Relaxed structures from a DFT study of As substituting for Si at the Σ3 (112)[1-10] symmetric tilt grain boundary in fluorite CoSi2

They can include metastable forms and reference structures, such as a clean host or a free molecule. Learned potentials proposed many of the starting structures, and made any amorphous part.

A periodic cell (AsCo66Si131), relaxed in r2SCAN with the first 27 atoms held:
198
Lattice="11.276 0 0 0 9.2068 0 0 0 24.1439" pbc="T T T"
Si 0.94 2.665 0.966
Si 4.698 2.665 0.966
Si 8.457 2.665 0.966
Co 0.94 4.941 1.145
Co 4.698 4.941 1.145
Co 8.457 4.941 1.145
Si 0.94 7.253 1.174
Si 4.698 7.253 1.174
Si 8.457 7.253 1.174
Si 0.94 2.049 22.768
Si 4.698 2.049 22.768
Si 8.457 2.049 22.768
Si 0.94 6.707 22.861
Si 4.698 6.707 22.861
Si 8.457 6.707 22.861
Co 0.94 4.336 22.952
Co 4.698 4.336 22.952
Co 8.457 4.336 22.952
Si 2.819 5.311 23.992
Si 6.578 5.311 23.992
Si 10.336 5.311 23.992
Co 2.819 7.699 24.004
Co 6.578 7.699 24.004
Co 10.336 7.699 24.004
Si 2.819 0.884 24.141
Si 6.578 0.884 24.141
Si 10.336 0.884 24.141
Co 2.819 1.851 2
Co 6.577 1.851 2
Co 10.336 1.851 2
Si 2.818 8.722 2.092
Si 6.577 8.722 2.092
Si 10.335 8.722 2.092
Si 2.819 4.175 2.207
Si 6.578 4.175 2.207
Si 10.337 4.175 2.207
Si 0.939 1.129 3.19
Si 4.697 1.129 3.19
Si 8.456 1.129 3.189
Co 0.938 8.051 3.245
Co 4.697 8.051 3.245
Co 8.455 8.05 3.245
Si 0.939 5.714 3.267
Si 4.697 5.714 3.267
Si 8.456 5.714 3.267
Si 2.819 2.621 4.251
Si 6.577 2.621 4.251
Si 10.336 2.621 4.251
Co 2.819 4.935 4.345
Co 6.577 4.936 4.345
Co 10.336 4.936 4.345
Si 2.817 7.246 4.342
Si 6.576 7.246 4.342
Si 10.335 7.246 4.342
Co 0.94 1.876 5.353
Co 4.697 1.876 5.353
Co 8.457 1.876 5.351
Si 0.94 4.176 5.419
Si 4.698 4.176 5.419
Si 8.457 4.177 5.418
Si 0.939 8.778 5.414
Si 4.697 8.778 5.414
Si 8.456 8.778 5.414
Si 2.818 1.108 6.444
Si 6.577 1.107 6.441
Si 10.336 1.107 6.441
Si 2.817 5.708 6.507
Si 6.576 5.709 6.507
Si 10.334 5.709 6.507
Co 2.818 8.009 6.51
Co 6.576 8.011 6.51
Co 10.336 8.011 6.511
Si 0.939 2.64 7.532
Si 4.692 2.64 7.532
Si 8.454 2.643 7.529
Co 0.938 4.947 7.6
Co 4.697 4.947 7.6
Co 8.456 4.95 7.6
Si 0.937 7.241 7.594
Si 4.698 7.241 7.593
Si 8.455 7.245 7.595
Co 2.816 1.865 8.626
Co 6.573 1.87 8.616
Co 10.335 1.87 8.616
Si 2.815 8.777 8.64
Si 6.572 8.77 8.647
Si 10.335 8.77 8.647
Si 2.817 4.157 8.657
Si 6.577 4.164 8.666
Si 10.334 4.164 8.666
Si 8.454 1.101 9.647
Si 0.933 1.092 9.665
Si 4.7 1.092 9.665
Si 0.931 5.621 9.762
Si 4.699 5.621 9.762
Si 8.453 5.627 9.756
Co 0.938 8.009 9.825
Co 4.69 8.009 9.824
Co 8.452 8.026 9.818
Si 2.815 7.155 10.627
Si 6.584 7.152 10.68
Si 10.321 7.151 10.681
Si 2.816 2.487 10.792
Si 6.576 2.502 10.784
Si 10.332 2.502 10.784
Co 2.814 4.844 10.863
Co 6.579 4.872 10.88
Co 10.326 4.872 10.88
Co 8.455 1.513 11.933
Si 0.941 3.907 11.92
Si 4.69 3.907 11.919
Si 8.454 3.892 11.925
Co 0.92 1.547 11.95
Co 4.712 1.547 11.95
Si 0.806 8.416 12.031
Si 4.824 8.416 12.031
Si 8.453 8.332 12.055
As 2.814 6.594 12.972
Si 6.58 6.56 13.031
Si 10.324 6.56 13.032
Co 2.816 4.311 13.25
Co 6.575 4.281 13.22
Co 10.333 4.282 13.221
Si 2.816 2.003 13.252
Si 6.589 1.971 13.253
Si 10.318 1.971 13.253
Co 0.931 7.39 14.048
Co 4.697 7.39 14.048
Co 8.452 7.363 14.068
Si 0.942 0.516 14.165
Si 4.689 0.516 14.164
Si 8.454 0.49 14.164
Si 0.9 5.027 14.31
Si 4.732 5.027 14.309
Si 8.454 5.04 14.285
Co 2.815 1.185 15.325
Co 6.575 1.166 15.319
Co 10.332 1.166 15.32
Si 6.578 3.5 15.347
Si 10.33 3.5 15.347
Si 2.815 8.122 15.301
Si 6.571 8.089 15.257
Si 10.335 8.089 15.257
Si 2.816 3.512 15.356
Si 0.94 6.596 16.318
Si 4.692 6.596 16.318
Si 8.454 6.593 16.321
Si 0.932 1.969 16.428
Si 4.7 1.969 16.428
Si 8.454 1.964 16.425
Co 0.934 4.279 16.434
Co 4.698 4.279 16.434
Co 8.454 4.278 16.423
Co 2.816 7.334 17.43
Co 6.571 7.334 17.418
Co 10.337 7.334 17.418
Si 2.817 0.436 17.493
Si 6.577 0.431 17.489
Si 10.333 0.431 17.489
Si 2.816 5.032 17.507
Si 6.579 5.034 17.502
Si 10.329 5.033 17.502
Si 0.936 8.101 18.519
Si 4.697 8.101 18.519
Si 8.454 8.099 18.513
Co 0.935 1.195 18.594
Co 4.697 1.195 18.594
Co 8.454 1.195 18.593
Si 0.938 3.497 18.59
Si 4.697 3.497 18.59
Si 8.456 3.497 18.583
Si 2.819 6.555 19.605
Si 6.577 6.558 19.599
Si 10.336 6.558 19.599
Si 2.816 1.958 19.684
Si 6.576 1.959 19.683
Si 10.333 1.959 19.684
Co 2.818 4.249 19.682
Co 6.578 4.251 19.678
Co 10.334 4.251 19.678
Si 0.94 0.429 20.73
Si 4.7 0.429 20.73
Si 8.458 0.43 20.729
Si 0.937 5.036 20.742
Si 4.698 5.037 20.742
Si 8.456 5.037 20.741
Co 0.94 7.328 20.687
Co 4.7 7.328 20.687
Co 8.458 7.329 20.685
Si 2.821 8.101 21.718
Si 6.58 8.101 21.718
Si 10.337 8.101 21.718
Si 2.82 3.571 21.839
Si 6.578 3.572 21.837
Si 10.337 3.572 21.837
Co 2.819 1.173 21.911
Co 6.578 1.174 21.911
Co 10.336 1.174 21.911

A periodic cell (AsCo66Si131), relaxed in r2SCAN with the first 27 atoms held:
198
Lattice="11.276 0 0 0 9.2068 0 0 0 24.1439" pbc="T T T"
Si 0.94 2.665 0.966
Si 4.698 2.665 0.966
Si 8.457 2.665 0.966
Co 0.94 4.941 1.145
Co 4.698 4.941 1.145
Co 8.457 4.941 1.145
Si 0.94 7.253 1.174
Si 4.698 7.253 1.174
Si 8.457 7.253 1.174
Si 0.94 2.049 22.768
Si 4.698 2.049 22.768
Si 8.457 2.049 22.768
Si 0.94 6.707 22.861
Si 4.698 6.707 22.861
Si 8.457 6.707 22.861
Co 0.94 4.336 22.952
Co 4.698 4.336 22.952
Co 8.457 4.336 22.952
Si 2.819 5.311 23.992
Si 6.578 5.311 23.992
Si 10.336 5.311 23.992
Co 2.819 7.699 24.004
Co 6.578 7.699 24.004
Co 10.336 7.699 24.004
Si 2.819 0.884 24.141
Si 6.578 0.884 24.141
Si 10.336 0.884 24.141
Co 2.819 1.851 1.998
Co 6.578 1.852 1.997
Co 10.335 1.852 1.998
Si 2.818 8.722 2.092
Si 6.577 8.723 2.092
Si 10.335 8.723 2.092
Si 2.819 4.176 2.205
Si 6.578 4.177 2.206
Si 10.336 4.177 2.206
Si 0.937 1.13 3.183
Si 4.698 1.13 3.183
Si 8.456 1.131 3.187
Co 0.937 8.052 3.245
Co 4.697 8.052 3.245
Co 8.455 8.053 3.246
Si 0.939 5.716 3.266
Si 4.698 5.716 3.266
Si 8.456 5.717 3.266
Si 2.818 2.624 4.245
Si 6.579 2.626 4.245
Si 10.334 2.626 4.245
Co 2.818 4.938 4.343
Co 6.577 4.941 4.344
Co 10.335 4.941 4.344
Si 2.817 7.248 4.343
Si 6.576 7.251 4.347
Si 10.334 7.252 4.347
Co 0.936 1.88 5.339
Co 4.701 1.879 5.339
Co 8.456 1.882 5.346
Si 0.938 4.183 5.416
Si 4.699 4.182 5.416
Si 8.457 4.184 5.418
Si 0.938 8.78 5.415
Si 4.698 8.779 5.415
Si 8.456 8.782 5.417
Si 2.818 1.104 6.415
Si 6.577 1.111 6.433
Si 10.335 1.112 6.434
Si 2.817 5.713 6.502
Si 6.575 5.716 6.505
Si 10.334 5.716 6.505
Co 2.817 8.009 6.514
Co 6.576 8.016 6.52
Co 10.335 8.016 6.52
Si 0.931 2.654 7.513
Si 4.699 2.653 7.512
Si 8.453 2.657 7.52
Co 0.937 4.961 7.6
Co 4.697 4.96 7.6
Co 8.455 4.963 7.599
Si 0.938 7.253 7.608
Si 4.696 7.252 7.607
Si 8.455 7.255 7.61
Co 2.816 1.869 8.57
Co 6.574 1.881 8.602
Co 10.333 1.882 8.602
Si 2.817 4.171 8.645
Si 2.815 8.769 8.65
Si 6.577 4.173 8.663
Si 10.333 4.173 8.663
Si 6.572 8.777 8.655
Si 10.333 8.778 8.655
Si 0.936 1.106 9.622
Si 4.696 1.105 9.624
Si 8.454 1.114 9.628
Si 0.933 5.636 9.763
Si 4.697 5.635 9.763
Si 8.453 5.639 9.759
Co 0.938 8.036 9.845
Co 4.689 8.034 9.844
Co 8.452 8.044 9.846
Si 2.816 2.527 10.692
Si 2.814 7.148 10.714
Si 6.574 7.157 10.699
Si 10.33 7.157 10.699
Si 6.574 2.495 10.779
Si 10.333 2.495 10.779
Co 2.814 4.851 10.872
Co 6.582 4.869 10.877
Co 10.322 4.869 10.877
Co 0.927 1.512 11.901
Co 4.706 1.514 11.903
Co 8.455 1.486 11.918
Si 0.943 3.918 11.894
Si 4.687 3.92 11.893
Si 8.453 3.873 11.93
Si 0.921 8.316 12.073
Si 4.709 8.318 12.072
Si 8.452 8.309 12.075
Si 6.573 6.535 13.04
Si 10.33 6.534 13.04
Si 2.814 6.531 13.065
Si 6.581 1.948 13.239
Si 10.326 1.947 13.239
As 2.815 1.956 13.226
Co 6.564 4.257 13.214
Co 10.343 4.256 13.214
Co 2.816 4.286 13.268
Co 8.452 7.343 14.077
Co 0.929 7.358 14.079
Co 4.698 7.359 14.078
Si 0.897 0.449 14.203
Si 4.733 0.451 14.202
Si 8.454 0.477 14.161
Si 0.928 5.035 14.292
Si 4.703 5.036 14.293
Si 8.454 5.017 14.278
Co 2.815 1.145 15.334
Co 6.583 1.157 15.32
Co 10.324 1.156 15.32
Si 6.576 3.49 15.341
Si 10.331 3.489 15.341
Si 2.815 8.067 15.274
Si 6.585 8.071 15.274
Si 10.321 8.07 15.274
Si 2.816 3.517 15.406
Si 0.933 6.581 16.334
Si 4.698 6.582 16.334
Si 8.454 6.575 16.33
Si 0.93 1.956 16.427
Si 4.701 1.956 16.427
Si 8.454 1.958 16.426
Co 0.927 4.268 16.433
Co 4.704 4.268 16.433
Co 8.454 4.266 16.419
Co 2.816 7.322 17.432
Co 6.578 7.325 17.432
Co 10.331 7.325 17.432
Si 2.817 0.421 17.493
Si 6.578 0.423 17.491
Si 10.333 0.423 17.491
Si 2.816 5.026 17.509
Si 6.582 5.024 17.502
Si 10.326 5.024 17.503
Si 0.936 8.094 18.519
Si 4.696 8.094 18.518
Si 8.454 8.095 18.521
Co 0.936 1.189 18.592
Co 4.697 1.189 18.592
Co 8.454 1.19 18.594
Si 0.937 3.489 18.591
Si 4.698 3.489 18.591
Si 8.456 3.491 18.583
Si 2.819 6.551 19.609
Si 6.578 6.55 19.607
Si 10.336 6.55 19.607
Si 2.817 1.952 19.682
Si 6.576 1.953 19.683
Si 10.333 1.953 19.684
Co 2.818 4.244 19.681
Co 6.578 4.245 19.679
Co 10.334 4.245 19.679
Si 0.94 0.426 20.73
Si 4.699 0.426 20.73
Si 8.458 0.426 20.731
Si 0.938 5.032 20.741
Si 4.698 5.032 20.741
Si 8.456 5.033 20.741
Co 0.94 7.325 20.688
Co 4.7 7.325 20.688
Co 8.458 7.325 20.69
Si 2.821 8.099 21.717
Si 6.579 8.1 21.718
Si 10.338 8.1 21.718
Si 2.819 3.569 21.839
Si 6.578 3.569 21.838
Si 10.336 3.569 21.838
Co 2.819 1.171 21.911
Co 6.578 1.172 21.911
Co 10.337 1.172 21.911

A periodic cell (AsCo66Si131), relaxed in r2SCAN with the first 27 atoms held:
198
Lattice="11.276 0 0 0 9.2068 0 0 0 24.1439" pbc="T T T"
Si 0.94 2.665 0.966
Si 4.698 2.665 0.966
Si 8.457 2.665 0.966
Co 0.94 4.941 1.145
Co 4.698 4.941 1.145
Co 8.457 4.941 1.145
Si 0.94 7.253 1.174
Si 4.698 7.253 1.174
Si 8.457 7.253 1.174
Si 0.94 2.049 22.768
Si 4.698 2.049 22.768
Si 8.457 2.049 22.768
Si 0.94 6.707 22.861
Si 4.698 6.707 22.861
Si 8.457 6.707 22.861
Co 0.94 4.336 22.952
Co 4.698 4.336 22.952
Co 8.457 4.336 22.952
Si 2.819 5.311 23.992
Si 6.578 5.311 23.992
Si 10.336 5.311 23.992
Co 2.819 7.699 24.004
Co 6.578 7.699 24.004
Co 10.336 7.699 24.004
Si 2.819 0.884 24.141
Si 6.578 0.884 24.141
Si 10.336 0.884 24.141
Co 2.819 1.851 1.999
Co 6.577 1.851 1.999
Co 10.336 1.851 1.999
Si 2.818 8.722 2.092
Si 6.577 8.722 2.092
Si 10.335 8.722 2.092
Si 2.819 4.176 2.206
Si 6.578 4.176 2.206
Si 10.337 4.176 2.206
Si 0.939 1.13 3.188
Si 4.697 1.13 3.188
Si 8.456 1.13 3.187
Co 0.938 8.052 3.245
Co 4.697 8.052 3.245
Co 8.455 8.052 3.245
Si 0.939 5.716 3.266
Si 4.698 5.716 3.266
Si 8.456 5.716 3.266
Si 2.818 2.624 4.248
Si 6.577 2.624 4.248
Si 10.336 2.624 4.248
Co 2.818 4.939 4.344
Co 6.577 4.939 4.344
Co 10.336 4.939 4.344
Si 2.817 7.249 4.343
Si 6.576 7.25 4.344
Si 10.334 7.249 4.344
Co 0.94 1.879 5.347
Co 4.697 1.879 5.347
Co 8.457 1.88 5.346
Si 0.939 4.181 5.418
Si 4.698 4.181 5.418
Si 8.457 4.183 5.418
Si 0.938 8.78 5.414
Si 4.698 8.781 5.414
Si 8.456 8.781 5.414
Si 2.818 1.111 6.437
Si 6.577 1.11 6.435
Si 10.335 1.11 6.435
Si 2.817 5.714 6.506
Si 6.575 5.714 6.506
Si 10.334 5.714 6.506
Co 2.818 8.014 6.512
Co 6.578 8.014 6.513
Co 10.334 8.014 6.513
Si 0.938 2.651 7.524
Si 4.693 2.651 7.524
Si 8.453 2.654 7.52
Co 0.938 4.956 7.599
Co 4.696 4.956 7.599
Co 8.455 4.96 7.6
Si 0.937 7.249 7.598
Si 4.697 7.249 7.598
Si 8.455 7.253 7.607
Co 2.816 1.877 8.61
Co 6.574 1.879 8.602
Co 10.334 1.879 8.602
Si 2.815 8.779 8.645
Si 6.574 8.776 8.649
Si 10.331 8.777 8.649
Si 2.817 4.171 8.664
Si 6.576 4.172 8.662
Si 10.334 4.172 8.662
Si 0.936 1.105 9.641
Si 4.696 1.105 9.641
Si 8.454 1.11 9.626
Si 0.931 5.63 9.759
Si 4.699 5.63 9.759
Si 8.453 5.637 9.76
Co 0.932 8.027 9.823
Co 4.696 8.027 9.823
Co 8.452 8.04 9.84
Si 2.814 7.158 10.664
Si 6.572 7.158 10.695
Si 10.332 7.158 10.695
Si 2.816 2.5 10.784
Si 6.578 2.501 10.773
Si 10.33 2.501 10.772
Co 2.814 4.873 10.881
Co 6.579 4.869 10.876
Co 10.326 4.869 10.877
Co 0.925 1.527 11.922
Co 4.707 1.527 11.922
Co 8.454 1.494 11.912
Si 0.929 3.9 11.914
Si 4.7 3.9 11.914
Si 8.453 3.88 11.933
Si 0.945 8.332 12.049
Si 4.685 8.332 12.049
Si 8.453 8.315 12.069
Si 2.813 6.498 12.968
Si 6.571 6.551 13.039
Si 10.332 6.551 13.039
Si 2.815 1.942 13.238
Si 6.598 1.978 13.236
Si 10.309 1.978 13.236
Co 2.816 4.245 13.221
Co 6.573 4.284 13.223
Co 10.334 4.285 13.224
Si 0.896 0.524 14.118
Si 4.735 0.524 14.118
Co 0.937 7.36 14.054
Co 4.69 7.359 14.055
Co 8.451 7.361 14.077
Si 8.453 0.488 14.155
Si 0.942 5.026 14.282
Si 4.689 5.026 14.282
Si 8.453 5.036 14.284
Co 2.815 1.134 15.317
Co 6.579 1.159 15.312
Co 10.327 1.159 15.312
Si 2.816 3.468 15.341
Si 6.577 3.494 15.338
Si 10.33 3.494 15.338
As 2.814 8.051 15.263
Si 6.571 8.079 15.264
Si 10.335 8.079 15.264
Si 8.454 6.582 16.326
Si 0.933 1.945 16.42
Si 4.698 1.945 16.42
Si 8.453 1.958 16.422
Co 0.939 4.252 16.419
Co 4.692 4.252 16.419
Co 8.454 4.267 16.42
Si 0.894 6.539 16.356
Si 4.737 6.539 16.357
Co 2.816 7.313 17.435
Co 6.58 7.327 17.429
Co 10.329 7.327 17.428
Si 2.817 0.45 17.534
Si 6.579 0.426 17.485
Si 10.331 0.425 17.485
Si 2.816 5.01 17.501
Si 6.578 5.017 17.5
Si 10.329 5.017 17.5
Si 0.934 8.093 18.519
Si 4.698 8.094 18.519
Si 8.454 8.098 18.52
Co 0.931 1.189 18.596
Co 4.702 1.19 18.596
Co 8.454 1.192 18.592
Si 0.937 3.489 18.586
Si 4.698 3.489 18.586
Si 8.456 3.49 18.583
Si 2.819 6.548 19.605
Si 6.579 6.55 19.605
Si 10.335 6.55 19.605
Si 2.816 1.956 19.688
Si 6.578 1.954 19.685
Si 10.331 1.954 19.685
Co 2.817 4.243 19.677
Co 6.577 4.246 19.677
Co 10.335 4.245 19.677
Si 0.939 0.426 20.733
Si 4.701 0.426 20.733
Si 8.458 0.427 20.729
Si 0.938 5.033 20.74
Si 4.697 5.033 20.74
Si 8.456 5.033 20.741
Co 0.94 7.325 20.686
Co 4.699 7.325 20.686
Co 8.458 7.325 20.688
Si 2.82 8.099 21.717
Si 6.579 8.099 21.718
Si 10.338 8.099 21.718
Si 2.82 3.571 21.839
Si 6.578 3.57 21.837
Si 10.337 3.57 21.837
Co 2.819 1.171 21.911
Co 6.579 1.172 21.912
Co 10.336 1.172 21.912

A periodic cell (AsCo66Si131), relaxed in r2SCAN with the first 27 atoms held:
198
Lattice="11.276 0 0 0 9.2068 0 0 0 24.1439" pbc="T T T"
Si 0.94 2.665 0.966
Si 4.698 2.665 0.966
Si 8.457 2.665 0.966
Co 0.94 4.941 1.145
Co 4.698 4.941 1.145
Co 8.457 4.941 1.145
Si 0.94 7.253 1.174
Si 4.698 7.253 1.174
Si 8.457 7.253 1.174
Si 0.94 2.049 22.768
Si 4.698 2.049 22.768
Si 8.457 2.049 22.768
Si 0.94 6.707 22.861
Si 4.698 6.707 22.861
Si 8.457 6.707 22.861
Co 0.94 4.336 22.952
Co 4.698 4.336 22.952
Co 8.457 4.336 22.952
Si 2.819 5.311 23.992
Si 6.578 5.311 23.992
Si 10.336 5.311 23.992
Co 2.819 7.699 24.004
Co 6.578 7.699 24.004
Co 10.336 7.699 24.004
Si 2.819 0.884 24.141
Si 6.578 0.884 24.141
Si 10.336 0.884 24.141
Co 2.82 1.85 2
Co 6.578 1.851 2.001
Co 10.336 1.851 2
Si 2.819 8.722 2.092
Si 6.577 8.722 2.091
Si 10.335 8.722 2.092
Si 2.82 4.175 2.206
Si 6.578 4.174 2.208
Si 10.336 4.175 2.206
Si 0.939 1.128 3.186
Si 4.698 1.129 3.193
Si 8.456 1.13 3.192
Co 0.938 8.05 3.243
Co 4.698 8.051 3.245
Co 8.455 8.051 3.245
Si 0.939 5.715 3.264
Si 4.699 5.714 3.266
Si 8.455 5.714 3.266
Si 2.82 2.622 4.25
Si 10.334 2.622 4.25
Si 6.577 2.62 4.255
Co 2.821 4.937 4.343
Co 6.577 4.935 4.347
Co 10.334 4.937 4.343
Si 2.818 7.246 4.339
Si 6.576 7.245 4.343
Si 10.334 7.246 4.339
Co 0.939 1.875 5.346
Co 4.696 1.876 5.357
Co 8.458 1.876 5.357
Si 0.94 4.183 5.409
Si 4.699 4.175 5.422
Si 8.457 4.175 5.422
Si 0.939 8.778 5.411
Si 4.701 8.779 5.413
Si 8.453 8.779 5.413
Si 2.817 1.108 6.445
Si 6.577 1.107 6.449
Si 10.336 1.108 6.445
Si 2.82 5.707 6.506
Si 6.575 5.704 6.509
Si 10.331 5.707 6.506
Co 2.82 8.01 6.506
Co 6.577 8.01 6.512
Co 10.333 8.01 6.506
Si 4.691 2.638 7.54
Si 8.456 2.638 7.54
Si 0.936 2.674 7.487
Co 4.696 4.944 7.604
Co 8.456 4.944 7.604
Co 0.938 4.952 7.598
Si 0.938 7.242 7.587
Si 4.704 7.235 7.594
Si 8.447 7.235 7.595
Co 2.814 1.872 8.626
Co 6.574 1.867 8.628
Co 10.336 1.873 8.626
Si 2.858 8.739 8.633
Si 10.29 8.739 8.633
Si 2.816 4.172 8.67
Si 6.576 4.164 8.671
Si 10.335 4.172 8.67
Si 6.573 8.767 8.652
As 0.937 1.082 9.694
Si 4.697 1.094 9.672
Si 8.453 1.095 9.671
Si 0.936 5.63 9.762
Si 4.697 5.629 9.764
Si 8.45 5.63 9.763
Co 0.935 7.995 9.807
Co 4.698 8.014 9.825
Co 8.447 8.015 9.826
Si 2.817 7.161 10.699
Si 6.573 7.156 10.699
Si 10.329 7.161 10.698
Si 2.866 2.54 10.822
Si 6.574 2.504 10.794
Si 10.283 2.54 10.821
Co 2.815 4.878 10.885
Co 6.573 4.872 10.883
Co 10.331 4.878 10.886
Si 0.936 3.912 11.928
Si 4.708 3.929 11.934
Si 8.44 3.928 11.935
Co 0.936 1.53 11.969
Co 4.698 1.542 11.957
Co 8.451 1.54 11.956
Si 0.936 8.32 12.071
Si 4.696 8.355 12.055
Si 8.451 8.354 12.056
Si 2.813 6.561 13.044
Si 6.572 6.571 13.044
Si 10.332 6.561 13.044
Co 2.818 4.287 13.229
Co 6.575 4.3 13.239
Co 10.332 4.288 13.229
Si 2.812 1.974 13.267
Si 6.574 1.985 13.261
Si 10.335 1.974 13.267
Co 0.935 7.365 14.083
Co 4.691 7.38 14.069
Co 8.454 7.38 14.07
Si 0.936 0.498 14.171
Si 4.696 0.504 14.167
Si 8.452 0.504 14.167
Si 0.937 5.042 14.29
Si 4.693 5.053 14.292
Si 8.456 5.053 14.292
Co 2.815 1.165 15.329
Co 6.574 1.172 15.326
Co 10.332 1.166 15.329
Si 2.816 3.504 15.348
Si 10.333 3.504 15.348
Si 2.815 8.089 15.271
Si 6.574 8.094 15.267
Si 10.332 8.089 15.271
Si 6.574 3.508 15.352
Si 0.936 6.592 16.331
Si 4.695 6.598 16.326
Si 8.454 6.598 16.326
Si 0.936 1.967 16.428
Si 4.694 1.97 16.428
Si 8.454 1.97 16.428
Co 0.936 4.277 16.426
Co 4.694 4.282 16.427
Co 8.455 4.282 16.427
Co 2.817 7.334 17.43
Co 6.575 7.336 17.426
Co 10.333 7.335 17.43
Si 2.817 0.432 17.495
Si 6.575 0.434 17.493
Si 10.334 0.432 17.495
Si 2.815 5.034 17.502
Si 6.575 5.035 17.501
Si 10.335 5.034 17.502
Si 0.937 8.101 18.519
Si 4.696 8.102 18.519
Si 8.454 8.102 18.519
Co 0.937 1.196 18.596
Co 4.696 1.197 18.596
Co 8.454 1.197 18.596
Si 0.938 3.497 18.586
Si 4.697 3.498 18.585
Si 8.456 3.498 18.585
Si 2.819 6.557 19.605
Si 6.577 6.558 19.603
Si 10.336 6.557 19.605
Si 2.817 1.96 19.684
Si 6.575 1.961 19.684
Si 10.334 1.96 19.684
Co 2.817 4.251 19.678
Co 6.576 4.252 19.677
Co 10.335 4.251 19.678
Si 0.94 0.429 20.731
Si 4.699 0.43 20.73
Si 8.457 0.43 20.73
Si 0.938 5.037 20.741
Si 4.697 5.037 20.741
Si 8.456 5.037 20.741
Co 0.941 7.329 20.689
Co 4.7 7.329 20.688
Co 8.457 7.329 20.688
Si 2.821 8.102 21.718
Si 6.579 8.102 21.719
Si 10.338 8.102 21.718
Si 2.819 3.572 21.837
Si 6.578 3.572 21.836
Si 10.337 3.572 21.837
Co 2.819 1.174 21.911
Co 6.578 1.175 21.911
Co 10.337 1.174 21.911
